Relaxed point defects in GeAs2 (Pbam)

Each is one defect in a periodic cell, named by the atoms that it adds and removes. Nearby atoms may have rearranged, and its site needn't be the most stable one. Unless it was free, the lattice is the bulk crystal's, which may come from another functional.

One As vacancy (As47Ge24, charge +1), relaxed in r2SCAN+rVV10:
71
Lattice="-10.3181 0 0 0 0 -11.1711 0 -14.9918 0" pbc="T T T"
As -3.724 -11.921 -11.161
As -1.433 -4.542 -11.162
As -7.576 -14.338 -11.15
Ge -9.578 -12.891 -11.147
As -8.913 -10.551 -11.129
Ge -4.402 -9.574 -11.083
As -2.414 -8.117 -11.146
Ge -0.742 -2.22 -11.141
As -2.693 -0.716 -11.149
As -6.752 -3.32 -11.04
As -0.694 -13.51 -9.277
As -6.339 -13.253 -9.267
Ge -2.169 -11.537 -9.293
Ge -7.347 -10.948 -9.279
As -1.144 -9.222 -9.292
As -4.468 -6.028 -9.265
Ge -2.975 -4.086 -9.328
As -3.997 -1.79 -9.333
As -9.61 -1.661 -9.259
As -5.876 -8.971 -9.245
Ge -8.129 -3.624 -9.012
As -8.214 -6.032 -8.017
Ge -5.922 -5.193 -7.488
As -1.438 -4.497 -7.453
As -7.61 -14.318 -7.414
Ge -9.585 -12.834 -7.412
As -3.708 -11.94 -7.438
As -8.871 -10.497 -7.421
Ge -4.367 -9.602 -7.439
As -2.394 -8.124 -7.439
As -6.483 -2.781 -7.367
Ge -0.784 -2.148 -7.406
As -2.784 -0.705 -7.43
As -9.176 -5.488 -5.769
As -4.512 -6.013 -5.652
As -0.729 -13.461 -5.553
As -6.317 -13.247 -5.561
Ge -2.209 -11.495 -5.551
Ge -7.326 -10.941 -5.563
As -5.875 -8.944 -5.631
Ge -2.965 -4.105 -5.593
As -4.006 -1.81 -5.56
As -1.167 -9.2 -5.549
Ge -8.039 -3.266 -5.531
As -9.671 -1.434 -5.548
As -7.867 -6.838 -4.081
Ge -4.408 -9.466 -3.766
Ge -5.907 -5.368 -3.778
As -7.589 -14.302 -3.702
Ge -9.578 -12.842 -3.707
As -3.775 -11.846 -3.691
As -8.876 -10.506 -3.725
As -2.393 -8.046 -3.702
As -1.419 -4.503 -3.728
Ge -0.769 -2.155 -3.7
As -2.767 -0.713 -3.678
As -6.578 -3.037 -3.581
As -9.043 -6.039 -2.037
As -0.716 -13.467 -1.855
As -4.442 -6.032 -1.922
Ge -2.953 -4.095 -1.862
As -6.32 -13.239 -1.827
Ge -2.191 -11.49 -1.843
Ge -7.405 -10.964 -1.823
As -1.164 -9.189 -1.843
As -5.902 -8.998 -1.785
Ge -8.188 -3.645 -1.833
As -3.995 -1.801 -1.807
As -9.611 -1.636 -1.828
As -7.565 -7.315 -0.518
Ge -5.886 -5.566 -0.028

One As vacancy (As47Ge24, charge -1), loosely relaxed in r2SCAN+rVV10:
71
Lattice="-10.3181 0 0 0 0 -11.1711 0 -14.9918 0" pbc="T T T"
As -2.369 -8.125 -11.168
Ge -6.033 -5.557 -11.161
As -1.501 -4.518 -11.15
As -2.732 -0.691 -11.159
As -8.018 -6.943 -11.142
Ge -0.786 -2.205 -11.15
As -6.71 -3.214 -11.04
As -0.618 -13.517 -9.328
As -6.247 -13.285 -9.313
Ge -2.092 -11.536 -9.33
Ge -7.256 -10.97 -9.317
As -1.083 -9.222 -9.323
As -5.803 -8.983 -9.289
As -4.523 -5.985 -9.275
Ge -3.043 -4.044 -9.318
As -9.644 -1.672 -9.267
As -4.037 -1.729 -9.317
Ge -8.134 -3.618 -9.059
As -8.321 -6.027 -8.159
As -7.523 -14.346 -7.452
Ge -9.503 -12.875 -7.454
As -3.611 -11.96 -7.467
As -8.783 -10.548 -7.461
Ge -4.32 -9.635 -7.461
As -2.352 -8.153 -7.466
Ge -6.019 -5.23 -7.503
As -1.511 -4.485 -7.441
As -6.529 -2.802 -7.354
Ge -0.798 -2.158 -7.395
As -2.778 -0.686 -7.417
As -9.189 -5.502 -5.681
As -0.632 -13.483 -5.583
As -6.25 -13.289 -5.572
Ge -2.084 -11.506 -5.596
Ge -7.254 -10.976 -5.59
As -1.079 -9.204 -5.587
As -5.792 -9.004 -5.627
As -4.609 -6.003 -5.64
Ge -3.067 -4.081 -5.593
As -4.044 -1.749 -5.551
Ge -8.073 -3.309 -5.513
As -9.69 -1.462 -5.526
As -8.002 -6.805 -3.901
As -2.373 -8.118 -3.751
As -7.519 -14.355 -3.714
Ge -9.49 -12.871 -3.722
As -3.621 -11.935 -3.748
As -8.792 -10.54 -3.741
Ge -4.342 -9.604 -3.743
Ge -6.002 -5.414 -3.727
As -1.538 -4.52 -3.721
Ge -0.808 -2.188 -3.69
As -2.769 -0.697 -3.672
As -6.613 -3.057 -3.565
As -0.632 -13.478 -1.866
As -6.242 -13.266 -1.86
Ge -2.096 -11.498 -1.874
Ge -7.264 -10.953 -1.864
As -1.104 -9.178 -1.868
As -5.804 -8.963 -1.882
As -4.538 -6.065 -1.873
As -9.192 -5.905 -1.867
Ge -3.057 -4.098 -1.833
Ge -8.215 -3.591 -1.778
As -4.046 -1.764 -1.82
As -9.653 -1.598 -1.829
As -7.503 -14.369 -0.015
Ge -9.475 -12.886 -0.008
As -3.644 -11.922 -0.027
As -8.798 -10.546 -0.009
Ge -4.358 -9.584 0

One As vacancy (As47Ge24, atomic moments summing to 0.5 μB), loosely relaxed in r2SCAN+rVV10:
71
Lattice="-10.3181 0 0 0 0 -11.1711 0 -14.9918 0" pbc="T T T"
Ge -9.5 -12.906 -11.168
As -8.814 -10.572 -11.17
Ge -4.362 -9.59 -11.157
As -2.369 -8.138 -11.162
As -1.484 -4.52 -11.152
As -2.728 -0.688 -11.158
Ge -0.785 -2.202 -11.147
As -6.76 -3.251 -11.022
As -0.638 -13.517 -9.309
As -6.258 -13.289 -9.301
Ge -2.11 -11.537 -9.319
Ge -7.271 -10.98 -9.305
As -1.078 -9.231 -9.318
As -5.817 -8.993 -9.289
As -4.509 -5.992 -9.263
Ge -3.03 -4.046 -9.328
As -9.649 -1.66 -9.261
As -4.034 -1.741 -9.326
Ge -8.149 -3.61 -9.007
As -8.26 -6.015 -8.016
As -3.635 -11.949 -7.458
Ge -4.33 -9.622 -7.457
As -2.351 -8.155 -7.465
Ge -5.966 -5.187 -7.481
As -1.498 -4.473 -7.451
As -7.537 -14.341 -7.441
Ge -9.52 -12.872 -7.44
As -8.797 -10.546 -7.448
Ge -0.813 -2.138 -7.397
As -2.799 -0.679 -7.421
As -6.517 -2.771 -7.345
As -9.223 -5.476 -5.72
As -0.656 -13.479 -5.575
As -6.254 -13.289 -5.568
Ge -2.111 -11.501 -5.586
Ge -7.262 -10.979 -5.585
As -1.09 -9.201 -5.579
As -5.811 -8.994 -5.629
As -4.572 -6 -5.633
Ge -3.037 -4.075 -5.595
Ge -8.074 -3.273 -5.513
As -4.042 -1.762 -5.549
As -9.701 -1.44 -5.53
As -7.944 -6.832 -3.986
As -7.526 -14.35 -3.711
Ge -9.503 -12.875 -3.721
As -3.655 -11.914 -3.735
As -8.8 -10.546 -3.737
Ge -4.358 -9.575 -3.748
As -2.372 -8.115 -3.734
Ge -5.975 -5.389 -3.741
As -1.515 -4.501 -3.719
Ge -0.812 -2.164 -3.69
As -2.782 -0.689 -3.67
As -6.615 -3.044 -3.562
As -9.164 -5.938 -1.991
As -0.647 -13.48 -1.866
Ge -2.115 -11.502 -1.868
Ge -7.285 -10.976 -1.857
As -1.103 -9.19 -1.861
As -5.828 -8.984 -1.86
As -4.514 -6.056 -1.889
As -6.246 -13.276 -1.849
Ge -3.034 -4.094 -1.833
Ge -8.225 -3.6 -1.794
As -4.035 -1.773 -1.813
As -9.654 -1.603 -1.829
As -7.873 -7.071 -0.207
As -7.514 -14.369 -0.005
As -3.656 -11.927 -0.019
Ge -5.978 -5.538 0.001

One As vacancy (As47Ge24, charge -3), relaxed in r2SCAN+rVV10:
71
Lattice="-10.3181 0 0 0 0 -11.1711 0 -14.9918 0" pbc="T T T"
As -2.33 -8.142 -11.159
Ge -6.017 -5.361 -11.164
As -2.819 -0.617 -11.163
As -7.522 -14.446 -11.148
As -1.516 -4.242 -11.119
As -6.754 -3.063 -11.093
Ge -0.647 -1.915 -10.738
As -0.598 -13.57 -9.321
As -6.225 -13.33 -9.303
Ge -2.066 -11.583 -9.319
Ge -7.216 -11.02 -9.317
As -1.06 -9.256 -9.311
As -5.767 -9.02 -9.32
As -4.533 -5.954 -9.309
As -9.21 -5.791 -9.303
Ge -3.101 -3.942 -9.302
Ge -8.505 -3.272 -9.293
As -4.159 -1.632 -9.323
Ge -0.714 -1.994 -7.837
As -7.524 -14.431 -7.482
Ge -9.472 -12.925 -7.461
As -3.616 -11.979 -7.46
As -8.748 -10.598 -7.456
Ge -4.295 -9.634 -7.46
As -2.323 -8.148 -7.464
Ge -6.006 -5.366 -7.451
As -6.741 -3.068 -7.49
As -7.955 -6.87 -7.437
As -1.567 -4.306 -7.436
As -2.853 -0.656 -7.431
As -9.736 -1.502 -5.683
As -0.621 -13.534 -5.61
As -6.266 -13.404 -5.602
Ge -2.073 -11.551 -5.591
Ge -7.204 -11.058 -5.596
As -1.07 -9.236 -5.587
As -5.766 -9.038 -5.599
As -4.523 -5.958 -5.576
As -9.235 -5.771 -5.599
Ge -3.094 -3.931 -5.595
Ge -8.234 -3.433 -5.608
As -4.152 -1.641 -5.572
As -7.567 -14.5 -3.732
Ge -9.48 -12.953 -3.737
As -3.61 -11.964 -3.736
As -8.739 -10.633 -3.738
Ge -4.305 -9.634 -3.733
As -2.34 -8.144 -3.731
As -7.984 -6.84 -3.71
Ge -5.988 -5.382 -3.711
As -1.564 -4.347 -3.715
As -6.717 -3.071 -3.706
Ge -0.789 -2.035 -3.741
As -2.808 -0.594 -3.724
As -0.617 -13.535 -1.867
Ge -2.065 -11.543 -1.87
Ge -7.198 -11.069 -1.874
As -1.072 -9.221 -1.855
As -5.768 -9.05 -1.87
As -9.262 -5.764 -1.857
As -4.101 -1.624 -1.865
As -6.259 -13.426 -1.85
As -4.509 -5.935 -1.845
Ge -3.052 -3.913 -1.817
Ge -8.243 -3.424 -1.829
As -9.722 -1.473 -1.811
Ge -9.467 -12.933 -0.005
As -3.609 -11.978 -0.022
As -8.74 -10.607 -0.031
Ge -4.296 -9.635 -0.003
As -7.979 -6.854 -0.004

One As vacancy (As47Ge24, charge -2, atomic moments summing to 0.6 μB), relaxed in r2SCAN+rVV10:
71
Lattice="-10.3181 0 0 0 0 -11.1711 0 -14.9918 0" pbc="T T T"
Ge -4.291 -9.614 -11.167
As -2.326 -8.121 -11.156
As -7.965 -6.862 -11.162
As -7.515 -14.401 -11.149
Ge -6.05 -5.323 -11.126
As -1.527 -4.279 -11.149
As -6.851 -3.026 -11.017
Ge -0.796 -1.928 -10.813
As -0.595 -13.544 -9.319
As -6.225 -13.296 -9.304
Ge -2.062 -11.558 -9.315
Ge -7.226 -10.989 -9.313
As -1.058 -9.233 -9.302
As -5.763 -9.006 -9.313
As -4.556 -5.977 -9.309
As -9.223 -5.863 -9.267
Ge -3.112 -3.987 -9.332
As -4.142 -1.666 -9.323
Ge -8.535 -3.365 -9.16
Ge -0.624 -2.126 -7.883
As -7.513 -14.41 -7.481
Ge -9.466 -12.908 -7.457
As -3.602 -11.968 -7.459
As -8.756 -10.577 -7.451
Ge -4.298 -9.631 -7.454
As -2.333 -8.138 -7.458
As -1.54 -4.406 -7.505
As -6.732 -3.103 -7.45
As -2.736 -0.681 -7.522
As -7.948 -6.905 -7.398
Ge -6.001 -5.398 -7.428
As -4.051 -1.672 -5.663
As -9.717 -1.533 -5.703
As -0.614 -13.514 -5.603
As -6.252 -13.366 -5.602
Ge -2.069 -11.532 -5.588
Ge -7.215 -11.023 -5.589
As -1.073 -9.213 -5.58
As -5.76 -9.028 -5.589
As -4.513 -5.953 -5.555
As -9.23 -5.794 -5.571
Ge -3.029 -3.967 -5.632
Ge -8.225 -3.462 -5.568
As -2.817 -0.62 -3.757
As -7.539 -14.433 -3.733
Ge -9.479 -12.918 -3.731
As -3.606 -11.954 -3.733
As -8.747 -10.596 -3.733
Ge -4.304 -9.626 -3.721
As -2.345 -8.131 -3.723
As -7.962 -6.84 -3.688
Ge -5.986 -5.353 -3.694
As -1.538 -4.38 -3.725
As -6.73 -3.038 -3.669
Ge -0.808 -2.057 -3.741
As -0.614 -13.512 -1.864
Ge -2.067 -11.527 -1.865
Ge -7.209 -11.023 -1.866
As -1.076 -9.209 -1.851
As -5.76 -9.022 -1.862
As -4.133 -1.684 -1.922
As -6.243 -13.368 -1.846
As -4.545 -5.922 -1.808
As -9.255 -5.773 -1.841
Ge -3.052 -3.944 -1.85
Ge -8.269 -3.431 -1.79
As -9.748 -1.486 -1.782
Ge -9.468 -12.903 -0.003
As -3.607 -11.956 -0.014
As -8.752 -10.575 -0.023
As -2.899 -0.625 -0.044

One As vacancy (As47Ge24, charge +1), relaxed in HSE06:
71
Lattice="-10.3181 0 0 0 0 -11.1711 0 -14.9918 0" pbc="T T T"
As -7.61 -14.279 -11.154
As -3.745 -11.922 -11.16
As -1.428 -4.577 -11.17
Ge -9.599 -12.843 -11.15
As -8.939 -10.509 -11.129
Ge -4.414 -9.587 -11.067
As -2.434 -8.148 -11.133
Ge -0.722 -2.272 -11.141
As -2.659 -0.773 -11.149
As -6.741 -3.358 -11.03
As -0.698 -13.489 -9.283
As -6.382 -13.212 -9.271
Ge -2.199 -11.547 -9.289
Ge -7.38 -10.928 -9.283
As -1.183 -9.254 -9.281
Ge -2.95 -4.112 -9.33
As -3.957 -1.831 -9.331
As -9.605 -1.686 -9.263
As -5.888 -8.977 -9.243
As -4.465 -6.03 -9.242
Ge -8.1 -3.609 -8.987
As -8.186 -5.976 -7.993
Ge -5.903 -5.157 -7.479
As -1.415 -4.512 -7.455
As -7.629 -14.274 -7.413
Ge -9.607 -12.822 -7.41
As -3.733 -11.955 -7.438
As -8.901 -10.499 -7.427
Ge -4.393 -9.63 -7.435
As -2.432 -8.164 -7.437
As -6.454 -2.753 -7.365
Ge -0.759 -2.175 -7.401
As -2.756 -0.757 -7.43
As -9.134 -5.436 -5.761
As -4.504 -5.994 -5.656
As -6.362 -13.203 -5.559
Ge -7.364 -10.917 -5.567
As -1.211 -9.234 -5.553
As -5.891 -8.945 -5.642
Ge -2.929 -4.122 -5.594
As -3.959 -1.848 -5.553
As -0.735 -13.444 -5.546
Ge -2.245 -11.508 -5.547
Ge -8.004 -3.237 -5.531
As -9.66 -1.437 -5.547
As -7.839 -6.797 -4.097
Ge -4.423 -9.461 -3.784
Ge -5.885 -5.348 -3.778
As -7.616 -14.246 -3.697
Ge -9.6 -12.805 -3.703
As -3.811 -11.833 -3.688
As -8.905 -10.476 -3.73
As -2.408 -8.076 -3.708
As -1.392 -4.518 -3.729
Ge -0.74 -2.182 -3.703
As -2.733 -0.761 -3.674
As -6.557 -3.029 -3.569
As -8.999 -6.039 -2.07
As -0.722 -13.447 -1.854
As -4.421 -6.027 -1.936
Ge -2.921 -4.11 -1.87
As -6.365 -13.18 -1.824
Ge -2.224 -11.498 -1.846
Ge -7.45 -10.931 -1.826
As -1.209 -9.211 -1.838
As -5.898 -9.012 -1.781
Ge -8.162 -3.659 -1.831
As -3.952 -1.838 -1.811
As -9.601 -1.669 -1.822
As -7.518 -7.339 -0.567
Ge -5.851 -5.585 -0.032

One As vacancy (As47Ge24, atomic moments summing to 0.5 μB), relaxed in HSE06:
71
Lattice="-10.3181 0 0 0 0 -11.1711 0 -14.9918 0" pbc="T T T"
As -1.489 -4.547 -11.153
Ge -0.764 -2.247 -11.133
As -2.692 -0.741 -11.143
As -6.753 -3.242 -11.008
As -0.629 -13.494 -9.314
As -6.303 -13.247 -9.305
Ge -2.136 -11.556 -9.325
Ge -7.298 -10.957 -9.314
As -1.128 -9.264 -9.321
As -5.812 -9.01 -9.312
As -4.529 -5.99 -9.258
Ge -3.009 -4.079 -9.312
As -3.988 -1.784 -9.313
As -9.647 -1.676 -9.244
Ge -8.129 -3.593 -8.989
As -8.235 -5.966 -7.981
As -3.653 -11.968 -7.466
As -8.815 -10.519 -7.459
Ge -4.35 -9.651 -7.469
As -2.383 -8.188 -7.471
Ge -5.948 -5.162 -7.462
As -7.562 -14.296 -7.446
Ge -9.529 -12.836 -7.447
As -1.484 -4.503 -7.434
Ge -0.795 -2.178 -7.384
As -2.769 -0.728 -7.411
As -6.495 -2.759 -7.344
As -9.171 -5.432 -5.714
As -0.652 -13.457 -5.588
As -6.298 -13.249 -5.577
Ge -2.136 -11.516 -5.598
Ge -7.287 -10.957 -5.596
As -1.137 -9.231 -5.585
As -5.799 -9.012 -5.623
As -4.564 -5.988 -5.622
Ge -3.009 -4.095 -5.579
Ge -8.039 -3.244 -5.508
As -4.002 -1.802 -5.544
As -9.696 -1.449 -5.526
As -7.923 -6.768 -3.982
As -7.558 -14.299 -3.721
Ge -9.524 -12.836 -3.729
As -3.665 -11.939 -3.75
As -8.812 -10.52 -3.744
Ge -4.375 -9.618 -3.74
As -2.404 -8.164 -3.735
Ge -5.951 -5.35 -3.737
As -1.483 -4.522 -3.715
Ge -0.791 -2.191 -3.687
As -2.756 -0.734 -3.668
As -6.593 -3.015 -3.553
As -9.121 -5.894 -1.993
As -0.644 -13.467 -1.873
As -6.292 -13.239 -1.858
Ge -2.14 -11.525 -1.878
Ge -7.306 -10.955 -1.866
As -1.143 -9.229 -1.867
As -5.824 -9 -1.865
As -4.517 -6.036 -1.88
Ge -3.009 -4.11 -1.845
Ge -8.198 -3.578 -1.791
As -3.988 -1.806 -1.806
As -9.657 -1.615 -1.818
As -7.867 -7.048 -0.227
As -7.545 -14.316 -0.008
Ge -9.516 -12.86 -0.007
As -3.665 -11.957 -0.024
As -8.825 -10.538 -0.01
Ge -4.376 -9.635 -0.002
As -2.4 -8.187 -0.001
Ge -5.978 -5.521 0

One As vacancy (As47Ge24, charge -1), loosely relaxed in HSE06:
71
Lattice="-10.3181 0 0 0 0 -11.1711 0 -14.9918 0" pbc="T T T"
Ge -6.033 -5.54 -11.156
As -1.503 -4.542 -11.157
As -8.012 -6.912 -11.138
Ge -0.767 -2.247 -11.139
As -2.697 -0.742 -11.146
As -6.697 -3.204 -11.022
As -0.611 -13.489 -9.331
As -6.289 -13.24 -9.319
Ge -2.12 -11.552 -9.334
Ge -7.282 -10.945 -9.327
As -1.127 -9.257 -9.327
As -5.798 -8.995 -9.319
As -4.533 -5.979 -9.271
Ge -3.017 -4.073 -9.308
As -3.991 -1.772 -9.307
As -9.648 -1.69 -9.25
Ge -8.117 -3.604 -9.047
As -8.289 -5.976 -8.114
As -7.545 -14.297 -7.46
Ge -9.511 -12.838 -7.461
As -3.628 -11.974 -7.471
As -8.799 -10.522 -7.47
Ge -4.344 -9.661 -7.476
As -2.384 -8.19 -7.473
Ge -5.994 -5.202 -7.489
As -1.502 -4.513 -7.425
As -6.512 -2.793 -7.357
Ge -0.787 -2.198 -7.382
As -2.754 -0.736 -7.407
As -9.145 -5.469 -5.682
As -0.627 -13.464 -5.599
As -6.292 -13.248 -5.583
Ge -2.105 -11.521 -5.606
Ge -7.275 -10.954 -5.602
As -1.122 -9.233 -5.595
As -5.775 -9.021 -5.618
As -4.603 -5.994 -5.63
Ge -3.043 -4.101 -5.58
Ge -8.039 -3.288 -5.51
As -4.013 -1.791 -5.548
As -9.689 -1.482 -5.52
As -7.975 -6.748 -3.895
As -3.631 -11.958 -3.762
As -8.802 -10.518 -3.751
As -2.405 -8.172 -3.752
As -7.548 -14.301 -3.724
Ge -9.51 -12.835 -3.734
Ge -4.362 -9.647 -3.727
Ge -5.978 -5.378 -3.721
As -1.515 -4.541 -3.717
Ge -0.793 -2.218 -3.684
As -2.749 -0.746 -3.671
As -6.595 -3.032 -3.557
As -0.628 -13.464 -1.874
As -6.284 -13.226 -1.867
Ge -2.122 -11.52 -1.883
Ge -7.283 -10.929 -1.875
As -1.137 -9.221 -1.877
As -5.811 -8.967 -1.885
As -4.54 -6.042 -1.861
As -9.143 -5.868 -1.861
Ge -3.035 -4.113 -1.844
Ge -8.183 -3.571 -1.767
As -4.001 -1.8 -1.81
As -9.656 -1.614 -1.821
As -7.534 -14.311 -0.02
Ge -9.493 -12.839 -0.017
As -3.653 -11.944 -0.032
As -8.806 -10.511 -0.022
Ge -4.373 -9.622 -0.023
As -2.394 -8.177 -0.011
